Relaxed point defects in ZnSnN2 (Pna21)

Each is one defect in a periodic cell, named by the atoms that it adds and removes. Nearby atoms may have rearranged, and its site needn't be the most stable one. Unless it was free, the lattice is the bulk crystal's, which may come from another functional.

One N vacancy (N31Sn16Zn16, charge -1), relaxed in r2SCAN+rVV10:
63
Lattice="-5.8305 -6.7124 5.4593 5.8305 -6.7124 5.4593 -5.8305 6.7124 5.4593" pbc="T T T"
N 0.428 -2.481 2.056
Sn -0.387 -0.632 2.78
N -0.466 -4.21 4.781
N -3.411 -2.521 4.806
N -3.393 0.827 4.765
N -0.536 -0.91 4.9
Sn -2.419 -4.224 5.431
Sn 3.449 -4.196 5.422
Zn -5.361 -2.534 5.431
Sn 0.516 -5.889 5.461
Zn 0.469 -2.542 5.472
Zn -2.459 -0.853 5.474
Sn -5.324 0.847 5.459
Sn -2.411 2.506 5.464
Zn -5.371 4.236 5.469
Sn -5.31 -5.826 5.584
N -2.443 -7.562 7.488
N 3.456 -7.526 7.516
N 0.477 -5.878 7.534
N -2.456 -4.225 7.519
N 3.393 -4.208 7.506
N -5.379 -2.542 7.496
N 0.454 -2.542 7.513
N -2.478 -0.836 7.514
N -5.355 0.855 7.533
N -2.439 2.513 7.529
Sn -3.466 -9.236 8.183
Sn 2.46 -9.193 8.195
Sn -0.495 -7.58 8.188
Zn 2.446 -5.898 8.175
Zn -0.48 -4.2 8.195
Zn -6.405 -4.094 8.232
Sn -3.433 -2.524 8.196
Sn -6.357 -0.827 8.185
Sn -0.518 -0.825 8.181
Zn -3.4 0.836 8.199
Zn -6.318 2.554 8.197
Zn -3.232 -5.905 8.254
N -0.474 -10.871 10.159
N -3.374 -5.88 10.239
N -6.296 -4.198 10.223
N -0.468 -4.18 10.233
N -0.461 -0.811 10.23
N -9.205 0.813 10.183
N -3.381 0.823 10.239
N -3.418 -9.231 10.255
N -0.491 -7.55 10.259
N -9.231 -2.523 10.26
N -3.39 -2.509 10.262
N -6.308 -0.863 10.253
Zn -2.44 -7.574 10.916
Sn -5.337 -5.923 10.881
Sn -2.4 -4.186 10.942
Zn -5.331 -2.526 10.918
Zn -8.274 -0.834 10.89
Zn -2.377 -0.837 10.931
N -5.349 -5.865 12.946
N -5.32 -2.515 12.949
N -2.459 -7.56 12.952
N -2.432 -4.204 13.005
Zn -3.426 -5.874 13.632
Zn -6.292 -4.197 13.613
Sn -3.449 -9.237 13.652

One Zn vacancy (N32Sn16Zn15, charge -1, atomic moments summing to 0.7 μB), loosely relaxed in r2SCAN+rVV10:
63
Lattice="-5.8305 -6.7124 5.4593 5.8305 -6.7124 5.4593 -5.8305 6.7124 5.4593" pbc="T T T"
Sn -0.536 -0.842 2.742
N -3.365 -5.873 4.778
N 2.456 -5.879 4.782
N -0.444 -4.209 4.781
N -3.245 -2.479 4.771
N -0.458 -0.83 4.808
N -3.371 0.838 4.769
Sn -5.287 -5.853 5.48
Sn 0.52 -5.889 5.464
Sn -2.397 -4.166 5.456
Sn 3.434 -4.179 5.47
Zn 0.466 -2.523 5.459
Zn -2.425 -0.836 5.467
Sn -5.297 0.812 5.473
Sn -2.398 2.521 5.464
Zn -5.332 4.197 5.47
N -2.455 -7.554 7.497
N 3.371 -7.547 7.487
N -5.348 -5.879 7.544
N 0.484 -5.877 7.535
N -2.419 -4.202 7.533
N 3.39 -4.206 7.538
N 0.461 -2.522 7.507
N -2.445 -0.823 7.511
N -5.345 0.84 7.538
N -2.444 2.517 7.531
N -5.377 4.187 7.51
N -5.391 -2.556 7.581
Sn -3.466 -2.519 8.145
Sn -3.441 -9.227 8.197
Sn 2.397 -9.236 8.227
Sn -0.514 -7.568 8.198
Zn -3.387 -5.871 8.185
Zn 2.43 -5.885 8.183
Zn -6.307 -4.19 8.186
Zn -0.478 -4.203 8.192
Sn -6.332 -0.875 8.164
Sn -0.516 -0.834 8.2
Zn -3.398 0.84 8.201
Zn -6.323 2.503 8.199
N -0.54 -11.042 10.13
N -0.609 -7.426 10.228
N -3.381 -5.858 10.228
N -6.298 -4.19 10.249
N -0.435 -4.181 10.237
N -3.371 -2.505 10.242
N -3.413 -9.221 10.27
N -9.224 -2.507 10.263
N -6.32 -0.84 10.258
N -0.46 -0.848 10.276
Zn -2.453 -7.546 10.928
Sn -5.308 -5.864 10.923
Sn -2.382 -4.18 10.911
Zn -5.327 -2.506 10.884
Zn -8.25 -0.829 10.917
Zn -2.422 -0.839 10.91
N -5.361 -2.526 12.939
N -2.459 -7.544 12.97
N -5.336 -5.872 12.993
N -2.433 -4.203 12.976
Zn -6.304 -4.185 13.626
Sn -3.431 -9.229 13.65
Zn -3.384 -5.868 13.653

One Sn vacancy (N32Sn15Zn16, charge -3, atomic moments summing to 0.7 μB), loosely relaxed in r2SCAN+rVV10:
63
Lattice="-5.8305 -6.7124 5.4593 5.8305 -6.7124 5.4593 -5.8305 6.7124 5.4593" pbc="T T T"
Sn -0.508 -0.822 2.67
N 2.416 -5.875 4.779
N -0.498 -4.177 4.798
N -3.409 -2.518 4.816
N -0.543 -0.936 4.782
N -3.373 0.823 4.777
Sn -2.5 -4.281 5.427
Sn 3.513 -4.234 5.424
Zn -5.343 4.266 5.427
Sn 0.488 -5.85 5.47
Zn -5.361 -2.591 5.455
Zn 0.448 -2.518 5.483
Zn -2.415 -0.87 5.477
Sn -5.307 0.841 5.47
Sn -2.412 2.521 5.484
N -2.431 -7.578 7.503
N 3.363 -7.539 7.484
N 0.475 -5.861 7.546
N -2.42 -4.194 7.51
N 3.397 -4.209 7.508
N -5.358 -2.488 7.501
N 0.463 -2.497 7.515
N -2.443 -0.821 7.508
N -5.364 0.856 7.541
N -2.459 2.499 7.542
N -5.356 4.181 7.482
Sn -3.436 -9.241 8.221
Sn 2.41 -9.221 8.21
Sn -0.504 -7.565 8.204
Zn -3.349 -5.883 8.171
Zn 2.442 -5.869 8.186
N -5.301 -5.827 8.22
Zn -6.318 -4.163 8.166
Zn -0.486 -4.161 8.188
Sn -3.414 -2.515 8.18
Sn -6.36 -0.827 8.217
Sn -0.474 -0.747 8.225
Zn -3.407 0.825 8.199
Zn -6.324 2.538 8.219
N -0.496 -10.777 10.109
N -9.125 0.755 10.113
N -0.44 -4.189 10.236
N -9.233 -2.532 10.246
N -0.605 -0.982 10.228
N -3.427 -9.248 10.289
N -0.455 -7.554 10.27
N -3.259 -5.894 10.272
N -6.342 -4.104 10.265
N -3.43 -2.538 10.252
N -6.306 -0.842 10.282
Sn -5.312 -5.887 10.606
Zn -2.415 -7.587 10.926
Sn -2.38 -4.182 10.932
Zn -5.355 -2.507 10.931
Zn -8.338 -0.821 10.911
Zn -2.432 -0.829 10.889
N -5.349 -5.861 12.787
N -2.443 -7.566 12.954
N -2.423 -4.177 12.996
N -5.341 -2.507 12.954
Sn -3.434 -9.24 13.635
Zn -3.483 -5.869 13.627
Zn -6.262 -4.252 13.625

One interstitial N atom (N33Sn16Zn16, charge +1), loosely relaxed in r2SCAN+rVV10:
65
Lattice="-5.8305 -6.7124 5.4593 5.8305 -6.7124 5.4593 -5.8305 6.7124 5.4593" pbc="T T T"
Sn -0.512 -0.878 2.738
N -0.431 -4.215 4.736
N -3.403 -2.527 4.727
N -0.474 -0.883 4.805
N -3.349 0.799 4.762
Sn -2.389 -4.213 5.276
Sn 0.551 -5.901 5.427
Zn -5.341 -2.536 5.419
Zn -2.415 -0.882 5.414
Sn -2.386 2.495 5.443
Sn -5.299 -5.9 5.451
Sn 3.457 -4.227 5.473
Zn 0.501 -2.545 5.452
Sn -5.263 0.776 5.496
Zn -5.295 4.201 5.495
N -2.608 -3.926 7.415
N -2.446 -7.636 7.49
N 3.405 -7.569 7.486
N -5.333 -5.898 7.53
N 0.568 -5.938 7.494
N 3.414 -4.222 7.539
N 0.471 -2.566 7.504
N -5.454 -2.495 7.472
N -2.426 -0.783 7.461
N -2.407 2.476 7.51
N -5.347 4.167 7.517
N -5.331 0.813 7.555
Sn 2.397 -9.26 8.1
Zn -6.337 2.498 8.109
Sn -3.42 -9.315 8.205
Sn -0.514 -7.557 8.186
Zn 2.495 -5.918 8.189
Zn -6.296 -4.215 8.189
Sn -3.597 -2.247 8.242
Sn -0.51 -0.876 8.203
Sn -6.418 -0.814 8.2
Zn -3.375 0.866 8.191
Zn -3.528 -6.222 8.322
N -2.152 -4.664 8.328
Zn -0.083 -4.286 8.329
N -0.445 -10.928 10.236
N -6.278 -4.213 10.223
N -9.201 0.788 10.201
N -3.345 0.807 10.218
N -3.383 -9.27 10.271
N -0.485 -7.564 10.253
N -3.427 -5.974 10.288
N -0.344 -4.204 10.302
N -9.203 -2.531 10.252
N -3.41 -2.494 10.261
N -6.312 -0.858 10.262
N -0.459 -0.879 10.267
Sn -2.373 -4.234 10.734
Zn -2.419 -7.606 10.927
Zn -5.369 -2.537 10.928
Zn -8.253 -0.874 10.919
Zn -2.392 -0.848 10.928
Sn -5.354 -5.904 10.956
N -2.493 -7.545 12.949
N -2.435 -4.221 12.868
N -5.372 -5.895 13.012
N -5.388 -2.539 12.951
Sn -3.406 -9.244 13.648
Zn -3.421 -5.857 13.576
Zn -6.306 -4.213 13.654

One interstitial N atom (N33Sn16Zn16, charge +3), loosely relaxed in r2SCAN+rVV10:
65
Lattice="-5.8305 -6.7124 5.4593 5.8305 -6.7124 5.4593 -5.8305 6.7124 5.4593" pbc="T T T"
Sn -0.712 -1.184 2.887
N -0.463 -4.192 4.763
N -3.416 -2.526 4.803
N -3.401 0.823 4.763
N -0.493 -0.856 4.866
Zn -5.343 4.198 5.427
Sn 0.519 -5.879 5.468
Sn -2.392 -4.185 5.456
Sn 3.413 -4.207 5.476
Zn 0.52 -2.567 5.469
Zn -5.358 -2.505 5.479
Zn -2.513 -0.832 5.472
Sn -5.335 0.828 5.451
Sn -2.454 2.496 5.484
N -5.421 -6.036 7.291
N -2.428 -7.554 7.51
N 3.326 -7.587 7.496
N 0.485 -5.89 7.533
N -2.403 -4.174 7.527
N 3.382 -4.208 7.55
N 0.466 -2.575 7.475
N -5.394 -2.483 7.509
N -2.527 -0.844 7.481
N -5.345 0.863 7.517
N -2.479 2.506 7.541
N -5.35 4.175 7.473
N -4.929 -5.233 7.951
Sn -0.592 -0.937 8.077
Sn 2.319 -9.292 8.204
Sn -3.422 -9.223 8.218
Sn -0.475 -7.587 8.194
Zn 2.416 -5.883 8.199
Zn -0.426 -4.217 8.202
Sn -3.463 -2.522 8.207
Sn -6.358 -0.776 8.199
Zn -3.422 0.835 8.208
Zn -6.314 2.464 8.196
Zn -2.881 -5.87 8.383
Zn -6.541 -3.819 8.372
N -0.488 -10.862 10.218
N -0.461 -4.186 10.227
N -0.519 -0.891 10.171
N -9.143 0.813 10.205
N -3.375 0.823 10.244
N -3.393 -9.231 10.274
N -0.488 -7.571 10.257
N -3.356 -5.884 10.299
N -6.324 -4.197 10.292
N -9.232 -2.51 10.27
N -3.413 -2.518 10.268
N -6.314 -0.841 10.262
Sn 0.524 -12.596 10.351
Zn -2.41 -7.597 10.938
Sn -2.376 -4.157 10.946
Zn -5.348 -2.497 10.91
Zn -8.242 -0.871 10.929
Zn -2.444 -0.842 10.9
Sn -5.309 -5.871 10.951
N -5.402 -2.564 12.932
N -2.452 -7.568 12.956
N -5.371 -5.904 13.047
N -2.424 -4.195 13.005
Zn -3.335 -5.895 13.568
Zn -6.393 -4.181 13.58
Sn -3.459 -9.221 13.662

One interstitial N atom (N33Sn16Zn16, charge -3), loosely relaxed in r2SCAN+rVV10:
65
Lattice="-5.8305 -6.7124 5.4593 5.8305 -6.7124 5.4593 -5.8305 6.7124 5.4593" pbc="T T T"
Sn -0.478 -0.875 2.739
N -0.465 -4.056 4.499
N -3.35 -2.59 4.837
N -0.434 -0.85 4.804
N -3.119 0.823 4.988
Sn 0.426 -5.832 5.181
Sn -5.246 0.823 5.169
Zn 0.459 -2.552 5.449
Zn -5.33 -2.512 5.39
Zn -5.344 4.201 5.432
Sn -5.305 -5.864 5.467
Sn 3.428 -4.211 5.475
Zn -2.383 -0.933 5.507
Sn -2.334 2.584 5.537
Sn -2.255 -4.334 5.581
N -0.927 -5.775 6.624
N -5.354 0.855 7.348
N -5.41 -2.523 7.42
N -5.361 4.189 7.445
N 0.427 -9.132 7.492
N 3.431 -7.576 7.514
N -5.39 -5.865 7.535
N 3.444 -4.181 7.538
N 0.434 -2.551 7.499
N -2.46 -0.832 7.544
N -2.57 -7.61 7.559
N -2.608 -4.112 7.631
N -2.42 2.531 7.602
Sn -6.406 -0.814 7.957
Zn -6.375 2.515 7.981
Sn -0.554 -7.348 8.113
Zn -0.46 -4.322 8.122
Zn -3.438 0.849 8.095
Sn -3.477 -9.262 8.248
Sn 2.362 -9.208 8.232
Zn -3.423 -5.87 8.18
Zn -6.286 -4.164 8.2
Sn -3.532 -2.449 8.224
Sn -0.532 -0.858 8.206
Zn 2.693 -5.89 8.355
N 0.805 -5.881 8.547
N -6.305 -0.89 9.996
N -0.478 -10.921 10.228
N -3.415 -5.87 10.229
N -6.245 -4.135 10.242
N -9.239 0.834 10.209
N -3.394 0.832 10.209
N -3.432 -9.265 10.311
N -0.587 -7.629 10.292
N -0.521 -4.113 10.268
N -9.21 -2.499 10.268
N -3.432 -2.451 10.29
N -0.492 -0.824 10.268
Zn -2.476 -7.559 10.888
Sn -5.334 -5.854 10.93
Sn -2.439 -4.164 10.878
Zn -5.363 -2.425 10.905
Zn -8.175 -0.767 10.95
Zn -2.442 -0.824 10.939
N -2.571 -7.538 12.929
N -2.537 -4.187 12.943
N -5.408 -5.854 12.997
Sn -3.455 -9.255 13.661
Zn -3.445 -5.852 13.651
Zn -6.302 -4.12 13.658

One interstitial N atom (N33Sn16Zn16, charge +2, atomic moments summing to 0.7 μB), loosely relaxed in r2SCAN+rVV10:
65
Lattice="-5.8305 -6.7124 5.4593 5.8305 -6.7124 5.4593 -5.8305 6.7124 5.4593" pbc="T T T"
Sn -0.522 -0.877 2.745
N -0.405 -4.209 4.744
N -3.418 -2.493 4.718
N -0.47 -0.882 4.811
N -3.358 0.802 4.765
Sn -2.39 -4.205 5.071
Zn -5.345 -2.54 5.434
Zn -2.411 -0.87 5.426
Sn -2.389 2.493 5.446
Sn -5.308 -5.894 5.466
Sn 0.55 -5.907 5.452
Sn 3.453 -4.224 5.472
Zn 0.509 -2.534 5.467
Sn -5.272 0.771 5.487
Zn -5.298 4.201 5.487
N -2.584 -3.963 7.281
N -2.456 -7.624 7.505
N 3.401 -7.547 7.478
N -5.341 -5.897 7.541
N 0.543 -5.924 7.522
N 3.418 -4.217 7.536
N 0.49 -2.556 7.514
N -5.42 -2.509 7.488
N -2.422 -0.82 7.475
N -5.33 0.812 7.548
N -2.414 2.474 7.514
N -5.352 4.174 7.508
N -2.095 -4.766 8.021
Sn 2.354 -9.195 8.099
Zn -6.284 2.504 8.118
Sn -3.428 -9.318 8.21
Sn -0.522 -7.568 8.201
Zn 2.494 -5.9 8.193
Zn -6.302 -4.219 8.195
Sn -0.5 -0.872 8.21
Sn -6.407 -0.818 8.199
Zn -3.377 0.86 8.193
Zn -3.576 -6.253 8.345
Sn -3.587 -2.255 8.29
Zn -0.038 -4.249 8.358
N -0.445 -10.924 10.24
N -6.287 -4.212 10.222
N -9.211 0.772 10.21
N -3.353 0.804 10.223
N -3.386 -9.262 10.273
N -0.487 -7.576 10.262
N -3.4 -5.92 10.284
N -0.403 -4.212 10.301
N -9.208 -2.532 10.259
N -3.387 -2.534 10.292
N -6.309 -0.857 10.262
N -0.456 -0.874 10.271
Zn -2.419 -7.602 10.923
Sn -5.351 -5.894 10.947
Sn -2.371 -4.233 10.905
Zn -5.389 -2.546 10.924
Zn -8.248 -0.88 10.93
Zn -2.38 -0.84 10.923
N -2.479 -7.54 12.944
N -5.414 -2.541 12.94
N -5.373 -5.891 13.003
N -2.442 -4.203 12.99
Zn -3.445 -5.892 13.59
Sn -3.385 -9.237 13.654
Zn -6.318 -4.22 13.66

One interstitial Sn atom (N32Sn17Zn16, charge +4), loosely relaxed in r2SCAN+rVV10:
65
Lattice="-5.8305 -6.7124 5.4593 5.8305 -6.7124 5.4593 -5.8305 6.7124 5.4593" pbc="T T T"
N 0.413 -2.497 2.091
Sn -0.575 -0.797 2.712
N -3.374 -5.882 4.795
N 2.43 -5.851 4.813
N -3.412 -2.472 4.829
N -0.57 -0.779 4.785
N -3.429 0.874 4.816
N -0.443 -4.195 4.873
Zn 0.407 -2.374 5.221
Sn 0.439 -6.04 5.289
Sn 3.566 -4.167 5.329
Sn -2.44 -4.17 5.419
Sn -5.304 -5.884 5.471
Zn -5.341 -2.485 5.462
Zn -2.483 -0.812 5.49
Sn -2.425 2.529 5.534
Zn -5.403 4.25 5.536
Sn -5.328 0.81 5.55
Zn 1.357 -4.077 6.648
N 0.447 -9.19 7.488
N 3.323 -7.504 7.505
N -5.41 -5.831 7.529
N 0.396 -5.795 7.489
N -2.557 -4.158 7.534
N 3.219 -4.119 7.466
N -5.451 -2.528 7.484
N -2.514 -0.817 7.521
N -2.484 -7.493 7.557
N 0.434 -2.542 7.627
N -5.384 0.865 7.605
N -2.445 2.536 7.597
Sn -6.416 -0.837 8.136
Sn -3.469 -9.2 8.184
Sn 2.362 -9.177 8.225
Sn -0.559 -7.58 8.233
Zn -3.51 -5.883 8.229
Zn -6.355 -4.186 8.197
Sn -3.555 -2.443 8.235
Sn -0.598 -0.748 8.212
Zn -3.42 0.874 8.212
Zn -6.339 2.552 8.219
Zn 2.518 -5.889 8.296
Sn -0.69 -4.194 8.336
N -0.361 -10.885 10.186
N -6.364 -4.183 10.217
N -6.422 -0.95 10.212
N -3.427 -9.229 10.277
N -0.524 -7.532 10.294
N -3.422 -5.853 10.251
N -3.442 -2.487 10.292
N -0.516 -0.831 10.269
N -0.552 -4.192 10.361
N -9.286 -2.493 10.398
Zn -2.496 -7.529 10.918
Sn -5.365 -5.847 10.913
Zn -5.396 -2.554 10.92
Zn -2.459 -0.826 10.94
Sn -2.535 -4.177 11.044
Zn -8.305 -0.812 11.002
N -2.523 -7.469 12.95
N -5.372 -5.859 12.979
N -2.461 -4.16 13.086
Zn -6.298 -4.167 13.61
Zn -3.455 -5.82 13.683
Sn -3.38 -9.069 13.84

One interstitial Sn atom (N32Sn17Zn16, charge +2), loosely relaxed in r2SCAN+rVV10:
65
Lattice="-5.8305 -6.7124 5.4593 5.8305 -6.7124 5.4593 -5.8305 6.7124 5.4593" pbc="T T T"
N 0.403 -2.502 2.043
Sn -0.568 -0.799 2.71
N -0.518 -4.172 4.779
N -3.462 -2.458 4.778
N -0.549 -0.799 4.762
N -3.434 0.922 4.827
Sn 0.474 -5.892 5.343
Sn -2.49 -4.177 5.333
Sn 3.393 -4.173 5.411
Zn -5.4 -2.544 5.449
Zn 0.42 -2.467 5.351
Zn -2.457 -0.828 5.435
Sn -5.368 -5.85 5.454
Zn -5.42 4.341 5.53
Sn -5.403 0.663 5.596
Sn -2.235 2.566 5.599
N 0.421 -5.904 7.443
N -2.539 -4.167 7.449
N 0.397 -2.376 7.41
N -2.516 -7.521 7.484
N 3.341 -7.528 7.457
N -5.394 -5.84 7.513
N 3.355 -4.142 7.491
N -5.432 -2.51 7.477
N -2.527 -0.791 7.461
N -5.402 0.847 7.617
N -2.45 2.551 7.614
Zn 2.453 -5.896 8.042
Sn -0.572 -4.15 8.052
Sn -3.497 -9.194 8.197
Sn 2.338 -9.179 8.171
Sn -0.581 -7.594 8.152
Zn -3.48 -5.877 8.17
Zn -6.368 -4.182 8.163
Sn -3.517 -2.449 8.176
Sn -6.413 -0.855 8.216
Sn -0.606 -0.714 8.166
Zn -3.435 0.871 8.188
Zn -6.378 2.55 8.173
Zn 1.477 -4.199 9.526
N -0.499 -10.893 10.219
N -0.545 -7.617 10.217
N -3.391 -5.849 10.189
N -0.509 -4.25 10.236
N -6.247 -4.174 10.189
N -9.236 -2.545 10.207
N -3.416 -2.486 10.23
N -0.535 -0.811 10.225
N -9.274 0.822 10.198
N -3.407 0.844 10.215
N -3.456 -9.196 10.257
N -6.392 -0.873 10.263
Zn -2.479 -7.521 10.848
Sn -5.316 -5.88 10.887
Zn -5.343 -2.496 10.896
Zn -8.322 -0.804 10.92
Zn -2.471 -0.822 10.884
Sn -2.482 -4.17 10.958
N -2.468 -7.415 12.884
N -5.39 -5.807 12.947
N -5.406 -2.518 12.917
N -2.492 -4.154 13.011
Sn -3.423 -9.079 13.493
Zn -3.473 -5.817 13.628
Zn -6.309 -4.159 13.675

One interstitial Sn atom (N32Sn17Zn16, charge +3, atomic moments summing to 0.7 μB), loosely relaxed in r2SCAN+rVV10:
65
Lattice="-5.8305 -6.7124 5.4593 5.8305 -6.7124 5.4593 -5.8305 6.7124 5.4593" pbc="T T T"
N 0.409 -2.504 2.047
Sn -0.565 -0.804 2.719
Zn -4.363 2.529 4.094
N -0.523 -4.17 4.794
N -3.467 -2.458 4.768
N -0.539 -0.807 4.777
N -3.44 0.928 4.813
Sn -2.502 -4.177 5.321
Sn 0.475 -5.883 5.355
Sn 3.388 -4.174 5.418
Zn -5.404 -2.547 5.445
Zn 0.422 -2.473 5.366
Zn -2.454 -0.835 5.429
Sn -5.372 -5.853 5.457
Zn -5.419 4.362 5.542
Sn -5.394 0.646 5.593
Sn -2.234 2.567 5.599
N -2.577 -4.166 7.436
N -2.513 -7.525 7.479
N 3.346 -7.528 7.458
N 0.425 -5.876 7.468
N -5.404 -5.842 7.515
N 3.335 -4.144 7.503
N -5.446 -2.5 7.477
N 0.405 -2.435 7.456
N -2.522 -0.793 7.455
N -5.396 0.856 7.609
N -2.447 2.552 7.613
Sn -0.632 -4.17 8.031
Sn -0.579 -7.596 8.15
Zn 2.468 -5.9 8.059
Sn -3.494 -9.195 8.203
Sn 2.344 -9.181 8.16
Zn -3.494 -5.887 8.165
Zn -6.37 -4.181 8.163
Sn -3.531 -2.44 8.17
Sn -6.407 -0.839 8.227
Sn -0.603 -0.73 8.167
Zn -3.427 0.873 8.189
Zn -6.368 2.553 8.181
N -0.506 -10.896 10.222
N -0.546 -7.619 10.212
N -3.383 -5.845 10.183
N -0.491 -4.255 10.194
N -6.249 -4.173 10.189
N -9.243 -2.547 10.191
N -3.409 -2.483 10.224
N -0.538 -0.813 10.224
N -9.281 0.822 10.19
N -3.412 0.844 10.218
N -3.458 -9.195 10.268
N -6.387 -0.863 10.277
Zn -2.476 -7.518 10.842
Sn -5.31 -5.877 10.883
Sn -2.474 -4.165 10.939
Zn -5.339 -2.495 10.893
Zn -8.323 -0.797 10.917
Zn -2.47 -0.819 10.885
N -2.458 -7.401 12.879
N -5.386 -5.825 12.946
N -5.403 -2.518 12.914
N -2.471 -4.152 12.991
Sn -3.397 -9.065 13.487
Zn -3.468 -5.806 13.621
Zn -6.304 -4.167 13.675

N in place of one Zn atom (N33Sn16Zn15, charge +1), loosely relaxed in r2SCAN+rVV10:
64
Lattice="-5.8305 -6.7124 5.4593 5.8305 -6.7124 5.4593 -5.8305 6.7124 5.4593" pbc="T T T"
Sn -0.522 -0.875 2.726
N -0.445 -4.227 4.776
N -3.215 -2.479 4.783
N -0.458 -0.835 4.792
N -3.363 0.851 4.764
Sn -5.322 -5.875 5.449
Sn -2.393 -4.209 5.428
Sn 3.444 -4.195 5.429
Zn 0.474 -2.527 5.448
Zn -2.405 -0.807 5.442
Sn -5.3 0.861 5.436
Sn 0.53 -5.89 5.493
Sn -2.407 2.535 5.477
Zn -5.34 4.192 5.454
N -5.288 -2.403 5.947
N -5.272 -2.314 7.127
N -2.441 -7.556 7.507
N 3.377 -7.552 7.49
N -5.346 -5.881 7.529
N -2.431 -4.24 7.507
N 3.382 -4.187 7.51
N 0.445 -2.525 7.491
N -2.437 -0.803 7.494
N -5.327 0.879 7.518
N -2.435 2.512 7.53
N -5.358 4.179 7.494
N 0.477 -5.889 7.554
Sn -3.429 -9.233 8.192
Sn 2.381 -9.227 8.22
Sn -0.515 -7.582 8.244
Zn -3.398 -5.903 8.19
Zn 2.419 -5.899 8.18
Zn -0.458 -4.214 8.191
Sn -3.217 -2.525 8.22
Sn -0.484 -0.816 8.199
Sn -6.492 -0.608 8.228
Zn -3.382 0.859 8.218
Zn -6.317 2.556 8.202
Zn -6.499 -4.472 8.266
N -0.525 -11.032 10.161
N -3.376 -5.868 10.219
N -6.297 -4.18 10.209
N -0.465 -4.165 10.225
N -3.408 -2.514 10.243
N -6.316 -0.859 10.236
N -9.208 0.816 10.225
N -3.391 0.819 10.241
N -3.412 -9.232 10.259
N -0.559 -7.457 10.291
N -9.225 -2.507 10.255
N -0.471 -0.876 10.261
Zn -2.459 -7.562 10.894
Sn -5.297 -5.875 10.905
Sn -2.391 -4.21 10.933
Zn -5.35 -2.518 10.91
Zn -8.283 -0.849 10.941
Zn -2.413 -0.818 10.923
N -2.513 -7.544 12.94
N -5.367 -2.522 12.941
N -5.352 -5.855 12.964
N -2.433 -4.2 12.995
Zn -3.45 -5.837 13.649
Sn -3.461 -9.241 13.654
Zn -6.311 -4.181 13.655

N in place of one Zn atom (N33Sn16Zn15, charge +3), loosely relaxed in r2SCAN+rVV10:
64
Lattice="-5.8305 -6.7124 5.4593 5.8305 -6.7124 5.4593 -5.8305 6.7124 5.4593" pbc="T T T"
Sn -0.552 -0.894 2.766
N -0.458 -4.16 4.748
N 2.584 -5.798 4.787
N -0.531 -0.856 4.838
N -3.383 0.86 4.753
N -3.845 -2.747 5.04
Sn 0.603 -5.847 5.417
Sn -5.336 0.875 5.408
Sn -5.21 -5.989 5.524
Sn -2.329 -4.338 5.527
Sn 3.501 -4.071 5.505
Zn 0.5 -2.503 5.476
Zn -2.413 -0.669 5.536
Sn -2.4 2.545 5.457
Zn -5.353 4.213 5.474
N -5.03 -3.1 5.673
N -5.213 -2.816 7.001
N 0.404 -9.179 7.465
N -2.453 -7.529 7.458
N 0.501 -5.845 7.477
N 3.414 -4.181 7.548
N 0.464 -2.502 7.508
N -2.457 -0.821 7.509
N -5.304 0.872 7.5
N -2.401 2.523 7.547
N -5.362 4.182 7.505
N 3.325 -7.599 7.582
N -5.351 -5.923 7.565
N -2.393 -4.263 7.565
Sn -3.347 -2.545 8.136
Sn -6.388 -0.74 8.087
Sn 2.275 -9.262 8.223
Sn -3.42 -9.21 8.173
Sn -0.538 -7.481 8.219
Zn -3.396 -5.91 8.236
Zn 2.424 -5.864 8.17
Zn -6.346 -4.291 8.184
Zn -0.428 -4.189 8.206
Sn -0.511 -0.824 8.2
Zn -3.373 0.87 8.203
Zn -6.329 2.539 8.168
N -6.241 -0.823 10.145
N -3.38 -9.187 10.246
N -0.557 -7.439 10.244
N -6.296 -4.159 10.194
N -0.48 -4.112 10.241
N -3.426 -2.481 10.197
N -9.162 0.774 10.206
N -3.419 -5.84 10.253
N -9.237 -2.492 10.274
N -0.517 -0.803 10.276
N -0.106 -10.643 10.465
Zn -2.436 -7.497 10.877
Sn -5.34 -5.856 10.923
Sn -2.418 -4.16 10.921
Zn -5.35 -2.491 10.882
Zn -8.177 -0.892 10.9
Zn -2.458 -0.834 10.947
N -2.473 -7.554 12.925
N -5.364 -5.837 13.016
N -2.467 -4.177 13.025
Zn -6.292 -4.135 13.534
Zn -3.41 -5.869 13.625
Sn -3.442 -9.223 13.67

N in place of one Zn atom (N33Sn16Zn15, charge -1), loosely relaxed in r2SCAN+rVV10:
64
Lattice="-5.8305 -6.7124 5.4593 5.8305 -6.7124 5.4593 -5.8305 6.7124 5.4593" pbc="T T T"
Sn -0.515 -0.859 2.767
N -2.98 -2.469 4.683
N -3.515 -5.841 4.809
N -0.447 -4.249 4.787
N -0.388 -0.845 4.836
N -3.376 0.797 4.782
Sn 0.538 -5.894 5.466
Sn -5.486 -5.712 5.505
Sn 3.585 -4.315 5.465
Sn -2.407 -4.212 5.45
Zn 0.472 -2.576 5.478
Zn -2.353 -0.831 5.485
Sn -5.3 0.767 5.474
Sn -2.425 2.503 5.472
Zn -5.342 4.181 5.49
N -2.521 -7.589 7.499
N 3.405 -7.537 7.474
N 0.471 -5.87 7.548
N -2.432 -4.228 7.529
N 0.442 -2.515 7.521
N -2.441 -0.841 7.514
N -5.363 0.793 7.532
N -2.444 2.493 7.548
N -5.376 4.151 7.541
N -5.343 -5.89 7.584
N 3.374 -4.231 7.554
N -5.418 -2.584 7.781
Sn -0.557 -7.575 8.038
Sn 2.45 -9.234 8.184
Zn -3.42 -5.886 8.188
Zn 2.428 -5.909 8.187
Zn -0.499 -4.193 8.196
Sn -3.453 -2.537 8.15
Sn -6.373 -0.877 8.237
Sn -0.522 -0.832 8.245
Zn -3.411 0.801 8.206
Zn -6.335 2.475 8.211
Sn -3.452 -9.277 8.26
Zn -6.341 -4.244 8.255
N -0.102 -9.9 10.01
N -0.544 -7.634 10.164
N -3.351 -5.918 10.249
N -0.432 -4.255 10.243
N -3.344 -2.554 10.239
N -3.386 0.771 10.23
N -3.376 -9.344 10.326
N -6.312 -4.223 10.309
N -9.246 -2.535 10.258
N -0.446 -0.861 10.303
N -6.401 -0.818 10.323
N 0.232 -8.826 10.538
Zn -5.313 -2.51 10.804
Sn -2.37 -4.225 10.917
Zn -2.407 -0.884 10.904
Zn -8.392 -0.813 10.913
Zn -2.523 -7.626 10.954
Sn -5.281 -5.873 10.964
N -5.289 -2.468 12.845
N -2.482 -7.553 12.985
N -2.436 -4.244 12.973
N -5.384 -5.825 13.053
Zn -6.308 -4.071 13.495
Sn -3.449 -9.266 13.642
Zn -3.428 -5.871 13.694
